Relaxed structures from a DFT study of interstitial H near the interface of Hf0.5Zr0.5O2/SiO2 on Si(001)

They can include metastable forms and reference structures, such as a clean host or a free molecule. Learned potentials proposed many of the starting structures, and made any amorphous part.

A periodic cell (H5Hf17O130Si122Zr16, net moment 1 μB), relaxed in HSE06:
290
Lattice="10.8885 0 0 0 10.8885 0 1.0861 -0.355 38.0228" pbc="T T T"
O 2.864 2.726 0.173
O 8.325 8.116 0.231
Si 4.04 3.85 0.303
Si 9.47 9.267 0.282
Si 1.604 1.728 0.435
Si 2.013 7.053 0.392
Si 4.109 9.392 0.441
Si 7.211 6.973 0.513
Si 7.515 1.8 0.592
Si 9.182 3.574 0.634
Si 2.833 0.054 1.636
Si 0.248 8.146 1.558
Si 8.488 0.017 1.727
Si 5.677 2.781 1.673
Si 3.033 5.461 1.731
Si 8.312 5.386 1.817
Si 5.638 8.193 1.756
Si 0.108 2.76 1.866
Si 4.274 1.38 2.993
Si 9.789 6.796 3.01
Si 1.532 9.532 3.012
Si 1.563 4.159 3.079
Si 4.346 6.802 3.138
Si 7.037 9.573 3.057
Si 9.787 1.293 3.204
Si 6.927 4.106 3.172
Si 5.631 0.027 4.392
Si 2.928 2.741 4.385
Si 8.351 2.706 4.445
Si 0.216 5.489 4.448
Si 2.914 8.189 4.392
Si 8.405 8.167 4.377
Si 5.645 5.468 4.545
Si 0.258 10.836 4.503
Si 1.605 1.374 5.794
Si 6.981 1.365 5.786
Si 4.249 4.083 5.809
Si 9.732 4.092 5.779
Si 1.568 6.847 5.787
Si 7.058 6.838 5.811
Si 4.285 9.543 5.768
Si 9.734 9.499 5.802
Si 8.36 -0.001 7.116
Si 0.211 2.729 7.134
Si 5.634 2.73 7.14
Si 2.908 5.475 7.138
Si 5.659 8.192 7.14
Si 2.949 0.019 7.161
Si 8.391 5.45 7.165
Si 0.204 8.16 7.165
Si 4.31 1.381 8.524
Si 9.712 1.364 8.477
Si 1.557 4.118 8.49
Si 6.994 4.084 8.497
Si 4.29 6.812 8.494
Si 9.741 6.809 8.537
Si 1.566 9.531 8.499
Si 7.024 9.55 8.503
Si 11.05 -0.02 9.826
Si 2.949 2.787 9.832
Si 5.69 0.026 9.865
Si 8.34 2.71 9.851
Si 5.643 5.447 9.859
Si 11.093 5.444 9.882
Si 2.945 8.184 9.856
Si 8.362 8.179 9.874
Si 1.554 1.384 11.066
Si 9.675 4.091 11.19
Si 1.577 6.823 11.214
Si 6.982 6.82 11.217
Si 4.35 9.539 11.195
Si 7.018 1.361 11.284
Si 4.309 4.107 11.268
Si 9.697 9.539 11.262
Si 2.964 0.094 12.39
Si 11.047 2.657 12.421
Si 2.957 5.517 12.597
Si 8.333 5.47 12.569
Si 5.674 8.182 12.627
Si 11.098 8.175 12.571
Si 8.318 -0.039 12.691
Si 5.667 2.731 12.652
Si 1.514 4.045 13.694
Si 1.663 9.612 13.723
Si 4.267 1.317 13.928
Si 9.77 1.329 13.918
Si 9.719 6.825 13.933
Si 7.005 4.127 14.014
Si 4.248 6.917 14.04
Si 6.991 9.481 14.15
Si 0.549 0.187 15.136
Si 2.603 2.524 15.053
Si 10.921 5.183 15.059
Si 8.71 2.973 15.18
Si 3.268 8.772 15.197
Si 5.08 10.399 15.225
Si 5.845 5.764 15.306
Si 8.226 7.853 15.469
O 1.552 1.392 15.587
O 9.827 4.086 15.657
O 7.047 6.769 15.757
H 0.817 5.8 16.149
O 3.009 3.357 16.387
O 8.147 2.21 16.511
O 11.182 10.238 16.525
H 5.354 -0.067 16.628
O 5.119 5.389 16.714
O 2.47 8.642 16.656
O 8.879 8.109 16.964
Si 1.267 9.36 17.497
Si 2.554 3.408 17.936
O 6.448 3.535 17.933
Si 7.845 2.722 18.014
O 10.006 5.94 17.996
O 1.042 4.017 18.079
Si 5.294 4.646 18.127
Si 9.768 7.529 18.203
O 11.209 8.259 18.205
O 2.621 1.919 18.528
O 9.201 3.499 18.487
O 3.8 4.216 18.619
Si 10.472 4.521 18.643
O 1.95 10.272 18.641
O 7.479 1.498 18.974
O 5.91 5.583 19.298
Si 2.035 0.767 19.474
O 9.023 7.777 19.651
O 11.425 1.255 19.88
O 6.644 10.087 19.981
O 10.68 4.758 20.218
Si 7.522 0.546 20.267
O 9.113 0.242 20.477
O 2.929 0.586 20.798
Si 6.342 5.212 20.816
Si 10.38 1.027 21.065
O 7.781 4.556 21.1
Si 9.168 8.008 21.255
Hf 5.955 8.81 21.302
O 5.243 4.178 21.445
O 6.323 6.67 21.531
O 7.057 1.219 21.648
O 3.189 5.766 21.674
O 10.313 8.974 21.685
Zr 9.679 4.47 21.83
O 4.109 8.232 21.848
O 10.018 2.411 21.896
O 7.81 8.569 22.05
O 2.796 3.146 22.096
O 9.29 6.597 22.099
Si 3.825 4.363 22.154
O 1.525 7.733 22.171
O 11.072 0.303 22.345
Si 2.986 7.204 22.372
O 5.397 10.254 22.59
Hf 3.106 1.059 22.696
O 11.246 4.802 23.157
Zr 0.691 9.256 23.17
O 2.606 10.008 23.312
Zr 7.546 6.658 23.372
Hf 6.563 0.851 23.54
O 4.822 1.892 23.542
O 1.606 1.83 23.751
O 3.807 4.548 23.824
O 6.447 5.039 23.93
Hf 10.434 1.557 23.966
O 8.408 1.971 24.029
O 8.828 4.874 23.962
O 3.307 7.187 24.037
O 5.814 7.598 24.092
Hf 1.796 3.838 24.187
Zr 4.431 9.228 24.189
O 11.43 7.858 24.718
O 10.655 -0.227 24.796
Zr 10.397 6.037 24.762
O 8.67 7.431 24.854
O 6.296 10.153 24.883
Hf 4.905 5.899 24.953
Zr 7.486 3.596 25.062
O 3.792 0.281 25.201
O 10.989 3.064 25.285
O 1.365 5.493 25.448
O 6.505 1.743 25.492
Zr 4.481 2.234 25.716
O 2.672 3.074 25.922
O 5.563 4.074 26.032
O 3.658 8.716 26.048
Hf 2.095 7.326 26.081
O 6.51 6.462 26.439
O 3.723 6.056 26.549
O 8.662 9.763 26.647
O 9.846 6.046 26.663
Zr 6.654 -0.229 26.808
O 7.973 3.814 26.947
H 6.073 7.23 26.867
Hf 8.427 7.705 26.884
Hf 10.551 10.475 26.857
O 1.539 0.802 26.974
O 1.286 9.141 26.963
Zr 3.108 10.447 27.016
O 9.984 1.501 27.134
Hf 0.952 2.722 27.209
O 4.688 1.117 27.427
O 6.635 8.685 27.647
Zr 6.495 4.904 28.023
O 1.867 6.866 28.112
O 10.008 7.935 28.145
O 7.262 1.194 28.218
O 10.393 3.936 28.26
Hf 8.872 2.514 28.445
O 2.267 3.771 28.392
O 4.908 3.769 28.643
Zr 3.36 5.493 28.571
O 8.049 6.178 28.578
Hf 9.985 5.869 28.83
O 5.212 6.46 28.888
O 2.805 9.673 28.999
O 10.648 10.346 28.952
Zr 0.858 8.536 29.083
Zr 5.607 1.907 29.257
O 0.924 1.893 29.473
O 7.314 3.51 29.473
Hf 5.813 8.378 29.479
O 5.424 10.485 29.659
O 3.753 1.506 29.995
O 11.082 6.954 30.22
O 9.246 1.885 30.328
Hf 2.377 2.981 30.286
O 2.881 5.133 30.448
O 7.407 8.218 30.488
Hf 3.636 10.377 30.621
Zr 10.902 0.503 30.67
O 9.579 4.666 30.837
O 4.48 8.519 31.019
O 0.916 9.378 30.995
O 5.878 2.516 31.337
Zr 7.944 3.26 31.493
O 1.987 0.858 31.698
O 1.088 3.696 31.754
Si 7.741 8.433 32.049
O 3.544 3.41 32.131
Si 10.613 4.511 32.058
O 7.105 4.96 32.177
Hf 11.187 7.875 32.241
O 9.201 7.881 32.31
O 9.9 0.144 32.383
O 2.435 7.234 32.356
O 7.491 9.984 32.408
Si 4.857 2.619 32.602
Zr 2.544 5.203 32.562
O 7.837 1.738 32.734
O 11.262 5.827 32.714
O 3.249 9.86 32.8
O 6.547 7.621 32.883
Si 8.431 0.275 33.028
O 4.279 1.146 32.987
Si 2.774 0.493 33.09
O 4.773 5.981 33.056
Hf 4.095 7.976 33.064
O 9.807 3.61 33.177
Si 6.418 5.968 33.202
O 5.445 3.333 33.946
O 11.214 8.726 34.036
O 1.949 0.796 34.408
O 2.466 5.246 34.516
O 8.274 0.089 34.647
O 7.225 5.848 34.612
Si 10.017 3.451 34.834
O 3.449 7.652 34.923
O 11.538 2.895 35.186
O 3.505 2.546 35.435
O 8.824 2.518 35.354
O 9.662 4.918 35.396
O 9.29 7.469 35.355
Si 1.979 1.959 35.546
Si 5.128 2.81 35.472
Si 2.476 6.494 35.545
Si 10.779 8.154 35.468
O 6.224 1.595 35.613
Si 8.516 6.068 35.582
Si 7.834 1.266 35.66
O 11.859 7.012 35.841
O 5.448 3.806 36.724
O 10.817 9.232 36.712
O 1.891 1.264 37.006
O 2.898 5.915 37.004
O 7.887 6.006 37.077
O 8.167 0.812 37.163
H 10.742 3.636 37.323
H 5.84 9.609 37.252
O 4.107 7.909 37.998

A periodic cell (H5Hf17O130Si122Zr16, charge -1), relaxed in HSE06:
290
Lattice="10.8885 0 0 0 10.8885 0 1.0861 -0.355 38.0228" pbc="T T T"
O 2.848 2.733 0.214
Si 4.024 3.858 0.313
O 8.308 8.12 0.26
Si 9.451 9.272 0.28
Si 1.998 7.061 0.384
Si 4.099 9.403 0.45
Si 1.586 1.735 0.454
Si 7.188 6.977 0.519
Si 7.498 1.801 0.586
Si 9.168 3.577 0.641
Si 2.82 0.06 1.646
Si 0.234 8.153 1.556
Si 8.475 0.024 1.73
Si 5.666 2.787 1.677
Si 3.016 5.472 1.733
Si 8.295 5.389 1.821
Si 5.624 8.201 1.768
Si 0.089 2.767 1.884
Si 4.265 1.386 2.999
Si 9.777 6.801 3.009
Si 1.519 9.533 3.015
Si 1.552 4.167 3.085
Si 4.33 6.808 3.144
Si 7.027 9.58 3.063
Si 9.77 1.295 3.213
Si 6.916 4.108 3.179
Si 5.621 0.032 4.398
Si 2.918 2.747 4.389
Si 2.901 8.194 4.398
Si 8.396 8.171 4.379
Si 8.338 2.71 4.453
Si 0.204 5.496 4.452
Si 5.632 5.471 4.548
Si 0.246 10.838 4.507
Si 1.596 1.377 5.796
Si 6.971 1.367 5.793
Si 4.239 4.086 5.814
Si 9.723 4.096 5.783
Si 7.049 6.841 5.812
Si 1.558 6.851 5.792
Si 4.275 9.547 5.772
Si 9.725 9.501 5.806
Si 8.353 0.001 7.12
Si 0.203 2.732 7.136
Si 5.625 2.733 7.145
Si 2.899 5.478 7.141
Si 5.652 8.195 7.142
Si 2.941 0.022 7.164
Si 8.382 5.453 7.168
Si 11.084 8.163 7.171
Si 4.303 1.381 8.528
Si 9.706 1.366 8.48
Si 1.551 4.119 8.493
Si 6.987 4.086 8.5
Si 4.284 6.814 8.496
Si 9.734 6.81 8.54
Si 1.561 9.533 8.502
Si 7.019 9.55 8.506
Si 11.045 -0.019 9.829
Si 2.943 2.789 9.834
Si 5.685 0.026 9.868
Si 8.334 2.711 9.852
Si 5.638 5.449 9.862
Si 11.088 5.445 9.885
Si 2.942 8.185 9.858
Si 8.357 8.179 9.877
Si 1.549 1.385 11.066
Si 9.669 4.091 11.192
Si 1.574 6.824 11.215
Si 6.979 6.818 11.222
Si 4.35 9.536 11.198
Si 7.015 1.36 11.287
Si 4.306 4.107 11.27
Si 9.694 9.539 11.264
Si 2.964 0.095 12.386
Si 11.041 2.656 12.421
Si 2.955 5.518 12.598
Si 8.33 5.468 12.576
Si 5.675 8.179 12.633
Si 11.096 8.174 12.572
Si 8.316 -0.041 12.693
Si 5.665 2.732 12.654
Si 1.51 4.045 13.688
Si 1.666 9.611 13.717
Si 4.266 1.316 13.925
Si 9.77 1.325 13.917
Si 9.72 6.824 13.936
Si 7.005 4.121 14.021
Si 4.252 6.909 14.045
Si 6.995 9.478 14.156
Si 2.603 2.527 15.047
Si 0.552 0.183 15.131
Si 10.921 5.179 15.059
Si 8.708 2.961 15.189
Si 3.272 8.768 15.188
Si 5.081 10.398 15.223
Si 5.848 5.756 15.319
Si 8.233 7.851 15.481
O 1.552 1.394 15.574
O 9.825 4.081 15.643
O 7.05 6.769 15.747
H 0.819 5.797 16.147
O 3.012 3.373 16.366
O 8.155 2.191 16.513
O 11.186 10.228 16.511
H 5.35 -0.066 16.626
O 2.473 8.633 16.639
O 5.137 5.38 16.726
O 8.886 8.099 16.97
Si 1.274 9.352 17.489
Si 2.561 3.409 17.923
O 6.455 3.507 17.921
Si 7.858 2.704 18.026
O 10.015 5.931 17.994
O 1.051 4.022 18.057
Si 5.313 4.628 18.142
Si 9.78 7.518 18.216
O 11.224 8.244 18.184
O 2.616 1.907 18.475
O 9.217 3.492 18.463
O 3.812 4.2 18.61
O 1.96 10.27 18.616
Si 10.484 4.514 18.65
O 7.51 1.483 18.989
O 5.938 5.556 19.304
Si 2.046 0.767 19.45
O 9.059 7.778 19.66
O 11.438 1.25 19.859
O 6.678 10.074 19.991
O 10.705 4.733 20.216
Si 7.55 0.531 20.292
O 9.144 0.224 20.489
O 2.964 0.601 20.751
Si 6.386 5.187 20.827
Si 10.416 1.009 21.07
O 7.824 4.513 21.061
Si 9.217 7.991 21.275
Hf 6.006 8.787 21.326
O 5.283 4.158 21.449
O 6.394 6.648 21.527
O 7.084 1.211 21.665
O 3.245 5.756 21.684
O 4.148 8.211 21.731
O 10.374 8.948 21.693
Zr 9.705 4.449 21.846
O 10.049 2.39 21.897
O 2.845 3.162 22.113
O 9.331 6.564 22.082
O 7.871 8.554 22.065
Si 3.887 4.372 22.202
O 1.593 7.731 22.183
O 11.143 0.294 22.328
Si 3.062 7.206 22.365
O 5.473 10.206 22.627
Hf 3.119 1.077 22.658
O 11.279 4.774 23.15
Zr 0.758 9.247 23.181
O 2.681 10.026 23.31
Zr 7.588 6.638 23.391
O 4.821 1.831 23.532
Hf 6.585 0.835 23.567
O 1.645 1.829 23.748
O 3.858 4.564 23.86
O 6.465 5.006 23.872
Hf 10.473 1.557 23.974
O 8.439 1.953 24.044
O 8.858 4.859 23.955
O 3.407 7.215 24.018
O 5.896 7.61 24.093
Hf 1.855 3.84 24.198
Zr 4.468 9.233 24.243
Zr 10.448 6.024 24.742
O 11.5 7.857 24.726
O 10.733 -0.232 24.777
O 8.781 7.432 24.807
O 6.343 10.125 24.935
Hf 5.036 5.921 25.035
Zr 7.498 3.601 25.079
O 3.888 0.223 25.293
O 11.017 3.051 25.287
O 1.413 5.488 25.426
O 6.523 1.716 25.495
Zr 4.497 2.228 25.758
O 2.675 3.061 25.927
O 5.573 4.031 26.006
Hf 2.139 7.3 26.104
O 3.666 8.687 26.053
O 6.744 6.278 26.354
O 8.731 9.757 26.524
O 3.75 6.019 26.561
O 9.889 5.967 26.637
Hf 8.421 7.567 26.842
Zr 6.868 10.526 26.829
Hf 10.622 10.455 26.842
O 1.556 0.781 26.987
O 7.983 3.743 26.966
O 1.34 9.128 26.999
O 9.989 1.466 27.12
Zr 3.159 10.422 27.073
Hf 0.97 2.697 27.215
O 4.522 1.302 27.525
H 5.063 9.854 27.577
O 6.927 8.686 27.75
Zr 6.533 4.995 27.96
O 1.882 6.847 28.123
O 10.045 7.883 28.107
O 7.238 1.135 28.167
O 10.396 3.885 28.277
Hf 8.864 2.48 28.429
O 2.251 3.778 28.408
O 4.923 3.879 28.639
Zr 3.421 5.483 28.592
O 8.12 6.114 28.607
Hf 10.047 5.836 28.813
O 5.204 6.561 28.869
O 10.634 10.322 28.934
Zr 0.858 8.517 29.089
O 2.812 9.705 29.076
Zr 5.574 1.933 29.245
Hf 5.73 8.494 29.378
O 0.913 1.87 29.488
O 7.291 3.437 29.467
O 5.44 -0.252 29.826
O 3.732 1.584 30.067
O 11.09 6.93 30.234
O 9.223 1.847 30.326
Hf 2.333 3.004 30.299
O 2.867 5.141 30.467
O 7.277 8.243 30.466
Zr 10.867 0.487 30.663
Hf 3.642 10.452 30.687
O 9.551 4.641 30.856
O 4.47 8.574 31.039
O 11.73 9.37 31.003
O 5.835 2.565 31.359
Zr 7.898 3.256 31.463
O 1.942 0.852 31.738
O 1.052 3.714 31.776
Si 7.668 8.446 32.005
Si 10.571 4.511 32.084
O 3.486 3.425 32.181
O 7.094 4.965 32.193
Hf 11.12 7.873 32.226
O 9.136 7.892 32.254
O 9.873 0.142 32.398
O 2.395 7.249 32.355
O 7.452 9.992 32.41
Si 4.81 2.64 32.613
Zr 2.498 5.223 32.557
O 7.809 1.747 32.737
O 11.206 5.835 32.742
O 6.51 7.628 32.89
O 3.219 9.871 32.853
Si 8.397 0.279 33.019
O 4.235 1.163 33.011
Hf 4.074 7.985 33.026
Si 2.731 0.499 33.124
O 4.744 5.982 33.058
O 9.792 3.608 33.218
Si 6.389 5.977 33.197
O 5.41 3.339 33.967
O 11.161 8.725 34.035
O 1.915 0.806 34.45
O 2.431 5.256 34.526
O 8.237 0.096 34.647
O 7.189 5.858 34.623
Si 9.989 3.457 34.858
O 3.434 7.667 34.921
O 11.509 2.908 35.238
O 8.803 2.52 35.395
O 9.624 4.918 35.438
O 9.262 7.469 35.38
O 3.479 2.554 35.483
Si 5.102 2.817 35.483
Si 2.461 6.515 35.532
Si 10.752 8.155 35.466
O 6.197 1.604 35.643
Si 1.951 1.973 35.574
Si 8.478 6.071 35.588
Si 7.806 1.266 35.662
O 11.846 7.035 35.863
O 5.426 3.813 36.742
O 10.782 9.24 36.716
O 1.865 1.274 37.039
O 2.885 5.931 37.001
O 7.848 6.021 37.091
O 8.139 0.801 37.171
H 10.747 3.654 37.344
H 5.835 9.621 37.266
O 4.097 7.921 38.016

A periodic cell (H5Hf17O130Si122Zr16, charge -1), relaxed in HSE06:
290
Lattice="10.8885 0 0 0 10.8885 0 1.0861 -0.355 38.0228" pbc="T T T"
O 2.858 2.715 0.196
Si 4.037 3.838 0.297
O 8.316 8.096 0.253
Si 9.46 9.247 0.269
Si 1.595 1.718 0.431
Si 2.001 7.036 0.378
Si 4.103 9.377 0.441
Si 7.509 1.776 0.546
Si 7.199 6.952 0.515
Si 9.175 3.559 0.622
Si 2.826 0.041 1.633
Si 0.242 8.133 1.552
Si 8.48 0.006 1.711
Si 5.68 2.76 1.654
Si 3.026 5.45 1.724
Si 8.306 5.365 1.816
Si 5.632 8.18 1.76
Si 0.098 2.747 1.865
Si 4.275 1.367 2.985
Si 9.786 6.781 3.006
Si 1.526 9.517 3.009
Si 1.559 4.147 3.075
Si 4.337 6.789 3.138
Si 7.035 9.563 3.052
Si 9.776 1.278 3.198
Si 6.923 4.082 3.168
Si 5.63 0.016 4.39
Si 2.929 2.73 4.38
Si 8.348 2.692 4.447
Si 0.214 5.478 4.447
Si 2.91 8.178 4.395
Si 8.404 8.155 4.373
Si 5.641 5.452 4.54
Si 0.252 10.824 4.5
Si 1.604 1.363 5.79
Si 6.979 1.352 5.791
Si 4.247 4.071 5.81
Si 9.732 4.08 5.779
Si 1.566 6.835 5.79
Si 7.056 6.825 5.807
Si 4.284 9.533 5.769
Si 9.732 9.486 5.803
Si 8.36 -0.013 7.121
Si 0.214 2.72 7.136
Si 5.635 2.721 7.145
Si 2.908 5.463 7.142
Si 5.661 8.182 7.141
Si 2.95 0.011 7.162
Si 8.392 5.441 7.166
Si 11.092 8.15 7.17
Si 4.311 1.374 8.53
Si 9.716 1.354 8.48
Si 1.559 4.107 8.499
Si 6.998 4.076 8.502
Si 4.293 6.803 8.496
Si 9.742 6.799 8.544
Si 1.569 9.523 8.502
Si 7.025 9.538 8.511
Si 11.056 -0.026 9.832
Si 2.952 2.78 9.845
Si 5.692 0.021 9.873
Si 8.348 2.702 9.856
Si 5.647 5.441 9.864
Si 11.096 5.436 9.892
Si 2.951 8.177 9.859
Si 8.366 8.17 9.885
Si 1.557 1.375 11.081
Si 9.683 4.078 11.205
Si 1.585 6.819 11.221
Si 6.985 6.81 11.228
Si 4.351 9.534 11.203
Si 7.026 1.356 11.292
Si 4.316 4.104 11.278
Si 9.707 9.533 11.271
Si 2.964 0.082 12.409
Si 11.059 2.65 12.445
Si 2.968 5.52 12.61
Si 8.335 5.456 12.581
Si 5.68 8.182 12.633
Si 11.111 8.171 12.582
Si 8.331 -0.041 12.699
Si 5.678 2.73 12.662
Si 1.534 4.043 13.711
Si 1.666 9.605 13.757
Si 4.279 1.313 13.931
Si 9.779 1.321 13.942
Si 9.73 6.814 13.93
Si 7.009 4.121 14.041
Si 4.254 6.93 14.055
Si 7.006 9.476 14.153
Si 2.629 2.524 15.073
Si 10.934 5.18 15.066
Si 0.559 0.185 15.175
Si 8.718 2.962 15.208
Si 3.284 8.788 15.234
Si 5.103 10.403 15.232
Si 5.85 5.777 15.32
Si 8.25 7.849 15.469
O 1.565 1.399 15.58
O 9.839 4.083 15.654
O 7.067 6.769 15.758
H 0.836 5.806 16.145
O 3.049 3.318 16.418
O 8.177 2.199 16.543
H 5.385 -0.052 16.629
O 11.226 10.275 16.586
O 5.095 5.439 16.717
O 2.515 8.697 16.706
O 8.929 8.116 16.941
Si 1.311 9.401 17.572
O 6.485 3.611 17.855
Si 7.854 2.764 18.033
Si 2.585 3.395 17.971
O 10.053 5.952 17.971
O 1.068 4.009 18.066
Si 5.31 4.686 18.127
Si 9.804 7.537 18.201
O 11.244 8.274 18.22
O 9.225 3.524 18.485
O 2.656 1.925 18.603
O 3.827 4.229 18.623
Si 10.508 4.536 18.645
O 1.986 10.296 18.731
O 7.412 1.596 19.025
O 5.932 5.618 19.286
Si 2.078 0.791 19.592
O 9.027 7.781 19.62
O 11.457 1.277 19.943
O 6.627 10.153 19.997
O 10.73 4.791 20.206
Si 7.51 0.608 20.298
O 9.111 0.314 20.413
Si 6.374 5.282 20.814
O 2.948 0.647 20.929
Si 10.357 1.069 21.085
O 7.822 4.636 21.071
Si 9.218 8.054 21.221
Hf 5.986 8.89 21.357
O 5.283 4.249 21.451
O 6.364 6.762 21.483
O 10.406 9.006 21.546
O 7.092 1.237 21.706
O 3.251 5.827 21.684
Zr 9.72 4.513 21.829
O 10.006 2.464 21.893
O 4.137 8.302 21.861
O 7.879 8.644 22.027
O 9.35 6.656 22.086
O 2.883 3.216 22.224
Si 3.904 4.451 22.238
O 1.559 7.762 22.172
O 10.952 0.322 22.39
Si 3.026 7.257 22.391
O 5.372 10.349 22.633
Hf 3.208 1.123 22.863
O 11.282 4.794 23.15
Zr 0.698 9.298 23.134
Zr 7.585 6.719 23.343
O 2.587 10.038 23.338
Hf 6.551 0.912 23.612
O 4.928 2.03 23.605
O 1.587 1.857 23.732
O 6.46 5.125 23.821
O 3.844 4.711 23.877
O 8.851 4.912 23.92
Hf 10.439 1.607 24.004
O 8.401 2.032 24.04
O 3.346 7.287 24.059
O 5.87 7.69 24.061
Hf 1.882 3.859 24.207
Zr 4.42 9.278 24.194
Zr 10.429 6.064 24.715
O 11.447 7.895 24.675
O 10.637 -0.202 24.796
O 8.712 7.469 24.82
O 6.251 10.182 24.941
Zr 7.495 3.668 24.997
Hf 5.033 6.012 25.026
O 3.753 0.414 25.159
O 11.042 3.117 25.31
O 1.405 5.54 25.397
O 6.559 1.725 25.605
O 2.745 3.059 25.929
O 5.609 4.122 25.891
Hf 2.089 7.361 26.029
Zr 4.618 2.282 26.073
O 3.664 8.798 26.06
O 6.699 6.288 26.365
O 3.736 6.139 26.588
O 9.85 6.052 26.6
O 8.623 9.726 26.587
Hf 10.51 10.468 26.832
Zr 6.793 10.579 26.841
O 1.486 0.818 26.909
O 8.036 3.719 26.884
Hf 8.308 7.562 26.853
O 1.255 9.141 26.946
Zr 3.016 10.482 26.975
O 9.977 1.497 27.084
Hf 0.997 2.762 27.211
O 4.806 0.653 27.448
O 6.496 8.744 27.662
Zr 6.521 4.823 27.866
O 1.549 6.754 27.981
O 5.101 3.164 28.07
O 9.924 7.958 28.143
O 7.388 1.049 28.236
O 10.431 3.933 28.231
Hf 8.905 2.515 28.415
O 2.336 3.853 28.381
O 8.108 6.068 28.512
Zr 3.269 5.753 28.589
Hf 10.065 5.893 28.745
H 3.627 7.704 28.893
O 10.607 10.37 28.926
O 5.316 6.11 28.952
O 2.661 9.891 28.999
Zr 11.689 8.559 29.05
Zr 5.699 1.687 29.304
O 0.969 1.916 29.414
Hf 5.598 8.158 29.404
O 7.295 3.425 29.45
O 5.406 10.453 29.745
O 3.774 1.539 29.988
Hf 2.408 3.019 30.242
O 11.095 6.964 30.212
O 9.294 1.904 30.314
O 2.944 5.145 30.459
O 7.208 8.066 30.46
Zr 10.91 0.529 30.639
Hf 3.609 10.398 30.618
O 9.558 4.66 30.827
O 11.752 9.384 30.976
O 4.443 8.537 31.065
O 5.855 2.533 31.329
Zr 7.926 3.287 31.443
O 1.973 0.872 31.694
O 1.085 3.725 31.699
Si 10.601 4.51 32.033
Si 7.664 8.408 31.958
O 3.515 3.409 32.151
O 7.094 4.967 32.194
O 9.147 7.894 32.211
Hf 11.131 7.878 32.199
O 9.897 0.141 32.348
O 7.479 9.983 32.284
O 2.397 7.244 32.367
Zr 2.521 5.218 32.539
Si 4.836 2.623 32.592
O 7.834 1.738 32.672
O 11.231 5.83 32.705
O 3.202 9.868 32.831
Si 8.408 0.262 32.947
O 6.531 7.638 32.922
O 4.263 1.149 32.995
Si 2.751 0.505 33.086
O 4.749 5.991 33.056
Hf 4.062 7.992 33.055
O 9.832 3.598 33.172
Si 6.392 5.982 33.202
O 5.432 3.328 33.944
O 11.153 8.708 34.022
O 1.926 0.817 34.406
O 2.446 5.235 34.51
O 8.218 0.067 34.574
O 7.181 5.836 34.63
Si 10.009 3.44 34.816
O 3.421 7.653 34.94
O 11.528 2.906 35.214
O 8.831 2.481 35.327
O 9.621 4.891 35.405
O 9.256 7.446 35.369
Si 1.969 1.967 35.546
O 3.5 2.543 35.459
Si 5.122 2.803 35.461
Si 2.452 6.486 35.527
Si 10.748 8.129 35.45
Si 7.825 1.238 35.61
O 6.218 1.589 35.612
Si 8.48 6.045 35.581
O 11.831 6.996 35.841
O 5.444 3.792 36.726
O 10.79 9.21 36.704
O 1.882 1.261 37.009
O 2.87 5.904 36.998
O 8.171 0.78 37.12
O 7.865 5.986 37.089
H 10.752 3.644 37.327
H 5.838 9.595 37.256
O 4.104 7.892 38.004
